Relaxed structures from a DFT study of the reaction Be (adatom) + Ga (top layer) → Be (top layer) + Ga (adatom) (an adatom's exchange into the top layer) on clean GaAs(110)

They can include metastable forms and reference structures, such as a clean host or a free molecule. Learned potentials proposed many of the starting structures, and made any amorphous part.

A slab (As30BeGa30H12), relaxed in r2SCAN+rVV10 with the first 24 atoms held:
73
Lattice="11.9806 0 0 0 11.2954 0 0 0 22.5" pbc="T T F"
H 0 0.529 6.033
H 3.994 0.529 6.033
H 7.987 0.529 6.033
H 1.997 3.73 6
H 5.99 3.73 6
H 9.984 3.73 6
H 0 6.176 6.033
H 3.994 6.176 6.033
H 7.987 6.176 6.033
H 1.997 9.378 6
H 5.99 9.378 6
H 9.984 9.378 6
As 0 1.412 7.282
As 3.994 1.412 7.282
As 7.987 1.412 7.282
Ga 1.997 2.824 7.282
Ga 5.99 2.824 7.282
Ga 9.984 2.824 7.282
As 0 7.06 7.282
As 3.994 7.06 7.282
As 7.987 7.06 7.282
Ga 1.997 8.472 7.282
Ga 5.99 8.472 7.282
Ga 9.984 8.472 7.282
Ga 0.011 5.56 9.232
Ga 4.004 5.575 9.245
Ga 7.999 5.564 9.233
Ga 3.959 11.183 9.223
Ga 7.991 11.225 9.238
Ga 11.958 11.225 9.249
As 2.013 4.157 9.287
As 5.999 4.163 9.285
As 9.992 4.154 9.289
As 1.965 9.793 9.31
As 5.993 9.822 9.291
As 9.978 9.797 9.294
Ga 9.984 2.717 11.247
Ga 6.015 8.37 11.234
Ga 9.989 8.354 11.248
As 4.024 1.312 11.302
As 7.993 1.3 11.27
As 11.963 1.288 11.295
Ga 1.934 2.761 11.277
Ga 6.024 2.753 11.263
As 0.007 6.931 11.262
As 8.002 6.94 11.255
As 4.016 6.979 11.255
Ga 1.996 8.36 11.281
As 6.01 4.209 13.244
As 6.043 9.751 13.248
As 9.977 9.758 13.243
Be 3.288 2.134 13.321
As 10.008 4.117 13.256
As 2.082 4.172 13.319
Ga 0.022 5.555 13.325
Ga 8.032 5.583 13.329
As 1.969 9.762 13.295
Ga 8 11.216 13.323
Ga 4.021 5.677 13.354
Ga 4.02 11.073 13.428
Ga 11.948 11.216 13.399
Ga 1.555 1.927 14.53
Ga 9.902 2.277 14.82
Ga 6.016 2.391 14.824
Ga 2.016 7.899 14.827
Ga 6.038 7.945 14.849
Ga 10.006 7.925 14.81
As 3.957 1.32 15.374
As 7.924 1.101 15.473
As 0.015 6.722 15.495
As 8.025 6.741 15.509
As 4.045 6.796 15.551
As 11.717 0.991 15.688

A slab (As30BeGa30H12), relaxed in r2SCAN+rVV10 with the first 24 atoms held:
73
Lattice="11.9806 0 0 0 11.2954 0 0 0 22.5" pbc="T T F"
H 0 0.529 6.033
H 3.994 0.529 6.033
H 7.987 0.529 6.033
H 1.997 3.73 6
H 5.99 3.73 6
H 9.984 3.73 6
H 0 6.176 6.033
H 3.994 6.176 6.033
H 7.987 6.176 6.033
H 1.997 9.378 6
H 5.99 9.378 6
H 9.984 9.378 6
As 0 1.412 7.282
As 3.994 1.412 7.282
As 7.987 1.412 7.282
Ga 1.997 2.824 7.282
Ga 5.99 2.824 7.282
Ga 9.984 2.824 7.282
As 0 7.06 7.282
As 3.994 7.06 7.282
As 7.987 7.06 7.282
Ga 1.997 8.472 7.282
Ga 5.99 8.472 7.282
Ga 9.984 8.472 7.282
Ga 0.006 5.564 9.234
Ga 3.987 5.564 9.234
Ga 7.987 5.569 9.235
Ga 7.987 11.149 9.207
Ga 0.01 11.228 9.245
Ga 3.983 11.228 9.245
As 1.997 4.147 9.292
As 5.99 4.167 9.278
As 9.984 4.166 9.278
As 1.997 9.807 9.289
As 5.97 9.794 9.308
As 10.005 9.794 9.308
Ga 1.997 8.365 11.247
As 0.004 1.291 11.288
As 3.989 1.291 11.287
As 7.986 1.314 11.298
Ga 1.997 2.724 11.267
Ga 5.955 2.746 11.251
Ga 10.018 2.746 11.252
As 0.012 6.936 11.263
As 3.982 6.936 11.263
As 7.987 6.945 11.263
Ga 5.982 8.342 11.263
Ga 9.993 8.342 11.263
As 1.997 4.151 13.252
As 6.004 4.162 13.26
As 9.969 4.16 13.263
As 1.998 9.747 13.253
As 5.94 9.728 13.278
As 10.036 9.728 13.279
Be 7.998 2.094 13.42
Ga 0.021 5.61 13.354
Ga 3.972 5.611 13.354
Ga 7.987 5.629 13.35
Ga 7.989 11.008 13.432
Ga 0.026 11.213 13.352
Ga 3.97 11.213 13.35
Ga 5.928 2.206 14.691
Ga 10.054 2.197 14.687
Ga 1.999 2.269 14.758
Ga 1.997 7.908 14.814
Ga 5.971 7.872 14.826
Ga 10.002 7.871 14.827
As 0.026 1.091 15.509
As 3.975 1.093 15.504
As 7.988 1.187 15.548
As 0.021 6.73 15.541
As 3.973 6.731 15.541
As 7.986 6.747 15.536

A slab (As30BeGa30H12), relaxed in r2SCAN+rVV10 with the first 24 atoms held:
73
Lattice="11.9806 0 0 0 11.2954 0 0 0 22.5" pbc="T T F"
H 0 0.529 6.033
H 3.994 0.529 6.033
H 7.987 0.529 6.033
H 1.997 3.73 6
H 5.99 3.73 6
H 9.984 3.73 6
H 0 6.176 6.033
H 3.994 6.176 6.033
H 7.987 6.176 6.033
H 1.997 9.378 6
H 5.99 9.378 6
H 9.984 9.378 6
As 0 1.412 7.282
As 3.994 1.412 7.282
As 7.987 1.412 7.282
Ga 1.997 2.824 7.282
Ga 5.99 2.824 7.282
Ga 9.984 2.824 7.282
As 0 7.06 7.282
As 3.994 7.06 7.282
As 7.987 7.06 7.282
Ga 1.997 8.472 7.282
Ga 5.99 8.472 7.282
Ga 9.984 8.472 7.282
Ga 0 5.582 9.242
Ga 3.99 5.569 9.24
Ga 7.991 5.569 9.24
Ga 0 11.221 9.25
Ga 3.979 11.21 9.234
Ga 8.002 11.21 9.235
As 1.989 4.165 9.285
As 5.99 4.169 9.278
As 9.992 4.165 9.285
As 1.988 9.793 9.303
As 5.99 9.82 9.289
As 9.992 9.793 9.303
As 3.984 1.344 11.233
As 7.997 1.346 11.233
Ga 5.99 2.734 11.238
Ga 5.99 8.332 11.201
As 0 1.279 11.297
Ga 1.968 2.745 11.255
Ga 10.013 2.747 11.256
As 0 6.919 11.302
As 3.984 6.94 11.286
As 7.997 6.94 11.286
Ga 1.991 8.356 11.27
Ga 9.99 8.356 11.271
As 5.99 4.221 13.181
Ga 8.062 0.004 13.264
As 2.006 4.092 13.29
As 9.974 4.092 13.292
As 2.016 9.747 13.286
As 5.994 9.721 13.294
As 9.966 9.748 13.287
Ga 3.924 11.292 13.261
Ga -0.001 5.523 13.383
Ga 3.954 5.582 13.365
Ga 8.026 5.582 13.364
Ga 0.001 11.154 13.361
Ga 1.978 2.03 14.591
Ga 9.999 2.022 14.582
Be 5.991 0.119 14.737
Ga 5.988 2.496 14.784
Ga 5.991 7.801 14.801
Ga 2.004 7.874 14.814
Ga 9.978 7.874 14.814
As 0.001 6.737 15.529
As 0 1.001 15.558
As 4.118 1.128 15.568
As 7.855 1.131 15.575
As 3.977 6.706 15.556
As 8.005 6.706 15.556

A slab (As30BeGa30H12), relaxed in r2SCAN+rVV10 with the first 24 atoms held:
73
Lattice="11.9806 0 0 0 11.2954 0 0 0 22.5" pbc="T T F"
H 0 0.529 6.033
H 3.994 0.529 6.033
H 7.987 0.529 6.033
H 1.997 3.73 6
H 5.99 3.73 6
H 9.984 3.73 6
H 0 6.176 6.033
H 3.994 6.176 6.033
H 7.987 6.176 6.033
H 1.997 9.378 6
H 5.99 9.378 6
H 9.984 9.378 6
As 0 1.412 7.282
As 3.994 1.412 7.282
As 7.987 1.412 7.282
Ga 1.997 2.824 7.282
Ga 5.99 2.824 7.282
Ga 9.984 2.824 7.282
As 0 7.06 7.282
As 3.994 7.06 7.282
As 7.987 7.06 7.282
Ga 1.997 8.472 7.282
Ga 5.99 8.472 7.282
Ga 9.984 8.472 7.282
Ga 0 5.579 9.248
Ga 3.992 5.562 9.228
Ga 7.989 5.562 9.229
Ga 3.976 11.222 9.245
Ga 8.004 11.222 9.244
As 1.987 4.152 9.306
As 5.99 4.153 9.281
As 9.994 4.152 9.306
As 1.986 9.808 9.299
As 5.99 9.833 9.271
As 9.994 9.807 9.299
Ga 0 11.231 9.253
Ga 5.99 2.68 11.209
As 3.994 6.999 11.222
As 7.986 6.998 11.224
Ga 5.991 8.425 11.235
As 0 1.262 11.323
As 3.971 1.299 11.273
As 8.01 1.3 11.273
Ga 1.983 2.722 11.281
Ga 9.998 2.722 11.281
As -0.001 6.978 11.282
Ga 1.997 8.405 11.286
Ga 9.983 8.406 11.287
As 5.991 4.058 13.175
Ga 4.062 5.524 13.172
Ga 7.919 5.525 13.177
As 5.991 9.952 13.188
As 2.016 4.159 13.275
As 9.965 4.16 13.275
Ga 0 5.54 13.291
As 2.061 9.779 13.342
As 9.919 9.78 13.342
Ga 4.002 0.076 13.441
Ga 7.978 0.078 13.442
Ga 0 11.163 13.422
Ga 5.996 8.141 14.696
Ga 2.03 2.332 14.885
Ga 9.949 2.333 14.886
Ga 1.968 7.889 14.87
Ga 10.007 7.889 14.87
Ga 5.987 2.942 15.442
As 4.162 6.756 15.375
As 7.821 6.75 15.382
As -0.001 1.166 15.508
As 11.979 6.647 15.538
As 4.074 1.294 15.556
As 7.903 1.298 15.558
Be 5.965 5.175 15.859

A slab (As30BeGa30H12), relaxed in r2SCAN+rVV10 with the first 24 atoms held:
73
Lattice="11.9806 0 0 0 11.2954 0 0 0 22.5" pbc="T T F"
H 0 0.529 6.033
H 3.994 0.529 6.033
H 7.987 0.529 6.033
H 1.997 3.73 6
H 5.99 3.73 6
H 9.984 3.73 6
H 0 6.176 6.033
H 3.994 6.176 6.033
H 7.987 6.176 6.033
H 1.997 9.378 6
H 5.99 9.378 6
H 9.984 9.378 6
As 0 1.412 7.282
As 3.994 1.412 7.282
As 7.987 1.412 7.282
Ga 1.997 2.824 7.282
Ga 5.99 2.824 7.282
Ga 9.984 2.824 7.282
As 0 7.06 7.282
As 3.994 7.06 7.282
As 7.987 7.06 7.282
Ga 1.997 8.472 7.282
Ga 5.99 8.472 7.282
Ga 9.984 8.472 7.282
Ga 3.992 5.56 9.22
Ga 7.992 5.574 9.246
Ga 11.979 5.566 9.237
Ga 4.002 11.222 9.245
Ga 7.989 11.228 9.248
Ga 11.968 11.225 9.249
As 1.996 4.153 9.284
As 5.996 4.155 9.304
As 9.98 4.15 9.304
As 1.993 9.825 9.282
As 5.999 9.812 9.292
As 9.978 9.808 9.296
Ga 1.991 2.701 11.229
As 3.995 7.01 11.203
As 3.998 1.294 11.278
As 7.978 1.284 11.298
As 11.968 1.303 11.283
Ga 5.989 2.721 11.274
Ga 9.974 2.722 11.279
As -0.001 6.976 11.253
As 8.004 6.972 11.277
Ga 1.979 8.416 11.251
Ga 6.011 8.393 11.263
Ga 9.999 8.413 11.286
Ga 3.936 5.522 13.127
As 1.986 4.081 13.207
As 1.985 9.88 13.245
As 5.977 4.153 13.275
As 9.998 4.158 13.27
Ga 7.987 5.549 13.301
Ga 0.041 5.552 13.267
As 5.948 9.78 13.298
As 10.028 9.843 13.304
Ga 3.986 0.008 13.409
Ga 0.032 0.075 13.45
Ga 7.986 11.2 13.382
Ga 6.06 7.918 14.833
Ga 1.831 8.048 14.761
Ga 9.949 7.97 14.819
Ga 6.002 2.302 14.865
Ga 10.056 2.35 14.889
As 3.859 6.818 15.315
Ga 2.114 2.845 15.415
As 3.992 1.188 15.525
As 8.032 1.158 15.499
As 7.997 6.701 15.517
As 11.948 6.744 15.469
As 0.127 1.315 15.581
Be 2.852 4.906 15.88

A slab (As30BeGa30H12), relaxed in r2SCAN+rVV10 with the first 24 atoms held:
73
Lattice="11.9806 0 0 0 11.2954 0 0 0 22.5" pbc="T T F"
H 0 0.529 6.033
H 3.994 0.529 6.033
H 7.987 0.529 6.033
H 1.997 3.73 6
H 5.99 3.73 6
H 9.984 3.73 6
H 0 6.176 6.033
H 3.994 6.176 6.033
H 7.987 6.176 6.033
H 1.997 9.378 6
H 5.99 9.378 6
H 9.984 9.378 6
As 0 1.412 7.282
As 3.994 1.412 7.282
As 7.987 1.412 7.282
Ga 1.997 2.824 7.282
Ga 5.99 2.824 7.282
Ga 9.984 2.824 7.282
As 0 7.06 7.282
As 3.994 7.06 7.282
As 7.987 7.06 7.282
Ga 1.997 8.472 7.282
Ga 5.99 8.472 7.282
Ga 9.984 8.472 7.282
Ga 3.995 5.565 9.234
Ga 7.987 5.577 9.244
Ga 11.979 5.566 9.234
Ga 4 11.223 9.241
Ga 7.987 11.226 9.248
Ga 11.974 11.224 9.241
As 1.997 4.153 9.303
As 5.996 4.157 9.297
As 9.979 4.157 9.297
As 1.997 9.821 9.28
As 5.993 9.809 9.294
As 9.981 9.809 9.294
As 0.004 6.976 11.243
As 3.989 6.976 11.243
Ga 1.997 8.403 11.242
As 4.01 1.302 11.269
As 7.987 1.294 11.29
As 11.965 1.302 11.269
Ga 1.997 2.691 11.253
Ga 5.997 2.733 11.269
Ga 9.978 2.733 11.27
As 7.987 6.978 11.269
Ga 5.986 8.397 11.271
Ga 9.988 8.397 11.271
Ga 0.032 5.538 13.239
Ga 3.962 5.538 13.239
As 1.997 9.881 13.212
As 1.997 4.077 13.289
As 5.989 4.163 13.266
As 9.985 4.163 13.266
Ga 7.987 5.568 13.298
As 5.959 9.815 13.288
As 10.015 9.815 13.288
Ga 0.01 0.017 13.397
Ga 3.984 0.017 13.397
Ga 7.987 11.216 13.375
Ga 1.997 8.066 14.745
Ga 5.937 2.316 14.847
Ga 10.037 2.316 14.848
Be 1.997 2.401 14.787
Ga 6.032 7.956 14.825
Ga 9.942 7.956 14.825
As 0.055 6.802 15.404
As 3.938 6.802 15.405
As 7.987 1.17 15.491
As 0.148 1.305 15.459
As 3.846 1.304 15.459
As 7.987 6.722 15.509
Ga 1.997 4.733 16.14
